Relaxed structures: Im-3m Fe(110) on P4/mmm PdHg(110)

11 cells of Fe(110) on 4 of PdHg(110), with [1-15] along [001]; the film is strained by +4.7% and −2.1% in the plane and −1.4% along its normal. The learned potential PET-MAD placed the film on the substrate, for up to three pairs of terminations. DFT then relaxed up to 6 Å on each side of the interface, with the rest of the substrate held and the rest of the film rigid, and the same atoms of each slab alone.

The interface (Fe66Hg24Pd24), relaxed in r2SCAN+rVV10:
114
Lattice="7.5815 0 0 0 8.5698 0 0 0 38.4" pbc="T T F"
Hg 1.889 4.283 7.583
Hg 5.68 4.283 7.583
Hg 1.889 8.568 7.583
Hg 5.68 8.568 7.583
Pd 3.783 2.143 7.938
Pd 7.574 2.143 7.938
Pd 3.783 6.428 7.938
Pd 7.574 6.428 7.938
Pd 3.786 0 9.913
Pd 7.577 0 9.913
Hg 1.891 2.142 9.932
Hg 5.682 2.142 9.932
Pd 3.786 4.285 9.913
Pd 7.577 4.285 9.913
Hg 1.891 6.427 9.932
Hg 5.682 6.427 9.932
Hg 1.893 4.284 12.047
Hg 5.683 4.284 12.047
Hg 1.893 8.569 12.047
Hg 5.683 8.569 12.047
Pd 3.788 2.141 12.051
Pd 7.579 2.141 12.051
Pd 3.788 6.426 12.051
Pd 7.579 6.426 12.051
Pd 7.574 4.261 14.143
Pd 7.573 0.019 14.165
Hg 1.938 2.136 14.209
Hg 5.646 2.128 14.226
Pd 3.798 4.294 14.167
Hg 1.866 6.435 14.191
Hg 5.704 6.435 14.2
Pd 3.789 8.56 14.188
Pd 0.021 2.15 16.215
Pd 3.781 6.441 16.221
Hg 1.899 4.3 16.328
Pd 7.568 6.408 16.295
Pd 3.783 2.118 16.403
Hg 5.702 4.272 16.356
Hg 1.837 8.562 16.39
Hg 5.679 8.568 16.43
Hg 1.714 2.488 18.511
Hg 2.205 6.117 18.52
Hg 5.306 6.616 18.539
Hg 6.162 1.885 18.557
Pd 7.344 4.649 18.624
Pd 0.174 8.058 18.643
Pd 3.349 0.234 18.677
Pd 4.247 3.946 18.674
Fe 5.779 4.596 20.742
Fe 7.19 0.706 20.829
Fe 2.363 1.433 20.84
Fe 5.013 2.288 20.843
Fe 0.238 3.032 20.762
Fe 2.945 3.797 20.799
Fe 0.968 5.372 20.802
Fe 3.761 6.135 20.766
Fe 6.592 6.913 20.803
Fe 1.722 7.704 20.753
Fe 4.53 8.464 20.823
Fe 5.815 0.297 22.821
Fe 0.979 1.078 22.812
Fe 3.728 1.854 22.82
Fe 6.488 2.639 22.785
Fe 1.65 3.413 22.794
Fe 4.417 4.194 22.767
Fe 7.176 4.971 22.772
Fe 2.363 5.751 22.777
Fe 5.127 6.528 22.773
Fe 0.312 7.313 22.782
Fe 3.056 8.086 22.777
Fe 7.188 0.683 24.802
Fe 2.355 1.467 24.803
Fe 5.118 2.248 24.798
Fe 0.285 3.03 24.795
Fe 3.046 3.807 24.793
Fe 5.802 4.584 24.786
Fe 0.981 5.363 24.79
Fe 3.739 6.137 24.784
Fe 6.495 6.915 24.791
Fe 1.675 7.696 24.793
Fe 4.423 8.473 24.798
Fe 5.804 0.298 26.794
Fe 0.979 1.077 26.794
Fe 3.736 1.856 26.794
Fe 6.493 2.635 26.794
Fe 1.669 3.414 26.794
Fe 4.426 4.193 26.794
Fe 7.182 4.972 26.794
Fe 2.358 5.751 26.794
Fe 5.115 6.53 26.794
Fe 0.29 7.309 26.794
Fe 3.047 8.088 26.794
Fe 7.182 0.687 28.784
Fe 2.358 1.466 28.784
Fe 5.115 2.245 28.784
Fe 0.29 3.024 28.784
Fe 3.047 3.803 28.784
Fe 5.804 4.582 28.784
Fe 0.979 5.362 28.784
Fe 3.736 6.141 28.784
Fe 6.493 6.92 28.784
Fe 1.669 7.699 28.784
Fe 4.426 8.478 28.784
Fe 5.804 0.298 30.774
Fe 0.979 1.077 30.774
Fe 3.736 1.856 30.774
Fe 6.493 2.635 30.774
Fe 1.669 3.414 30.774
Fe 4.426 4.193 30.774
Fe 7.182 4.972 30.774
Fe 2.358 5.751 30.774
Fe 5.115 6.53 30.774
Fe 0.29 7.309 30.774
Fe 3.047 8.088 30.774

The strained slab of Im-3m Fe(110) alone (Fe66), relaxed in r2SCAN+rVV10:
66
Lattice="7.5815 0 0 0 8.5698 0 0 0 23.04" pbc="T T F"
Fe 7.175 0.683 6.555
Fe 2.35 1.462 6.555
Fe 5.107 2.242 6.555
Fe 0.283 3.021 6.555
Fe 3.04 3.8 6.555
Fe 5.797 4.579 6.555
Fe 0.972 5.358 6.555
Fe 3.729 6.137 6.555
Fe 6.486 6.916 6.555
Fe 1.661 7.695 6.555
Fe 4.418 8.474 6.555
Fe 5.796 0.294 8.519
Fe 0.972 1.073 8.519
Fe 3.729 1.852 8.519
Fe 6.486 2.631 8.519
Fe 1.661 3.41 8.519
Fe 4.418 4.189 8.519
Fe 7.175 4.968 8.519
Fe 2.35 5.747 8.519
Fe 5.107 6.527 8.519
Fe 0.283 7.306 8.519
Fe 3.04 8.085 8.519
Fe 7.175 0.683 10.525
Fe 2.35 1.463 10.525
Fe 5.107 2.242 10.525
Fe 0.283 3.021 10.525
Fe 3.04 3.8 10.525
Fe 5.796 4.579 10.525
Fe 0.972 5.358 10.525
Fe 3.729 6.137 10.525
Fe 6.486 6.916 10.525
Fe 1.661 7.695 10.525
Fe 4.418 8.474 10.525
Fe 5.796 0.294 12.515
Fe 0.972 1.073 12.515
Fe 3.729 1.852 12.515
Fe 6.486 2.631 12.515
Fe 1.661 3.41 12.515
Fe 4.418 4.189 12.515
Fe 7.175 4.968 12.515
Fe 2.35 5.747 12.515
Fe 5.107 6.527 12.515
Fe 0.283 7.306 12.515
Fe 3.04 8.085 12.515
Fe 7.175 0.683 14.505
Fe 2.35 1.462 14.505
Fe 5.107 2.242 14.505
Fe 0.283 3.021 14.505
Fe 3.04 3.8 14.505
Fe 5.796 4.579 14.505
Fe 0.972 5.358 14.505
Fe 3.729 6.137 14.505
Fe 6.486 6.916 14.505
Fe 1.661 7.695 14.505
Fe 4.418 8.474 14.505
Fe 5.796 0.294 16.495
Fe 0.972 1.073 16.495
Fe 3.729 1.852 16.495
Fe 6.486 2.631 16.495
Fe 1.661 3.41 16.495
Fe 4.418 4.189 16.495
Fe 7.175 4.968 16.495
Fe 2.35 5.747 16.495
Fe 5.107 6.527 16.495
Fe 0.283 7.306 16.495
Fe 3.04 8.085 16.495
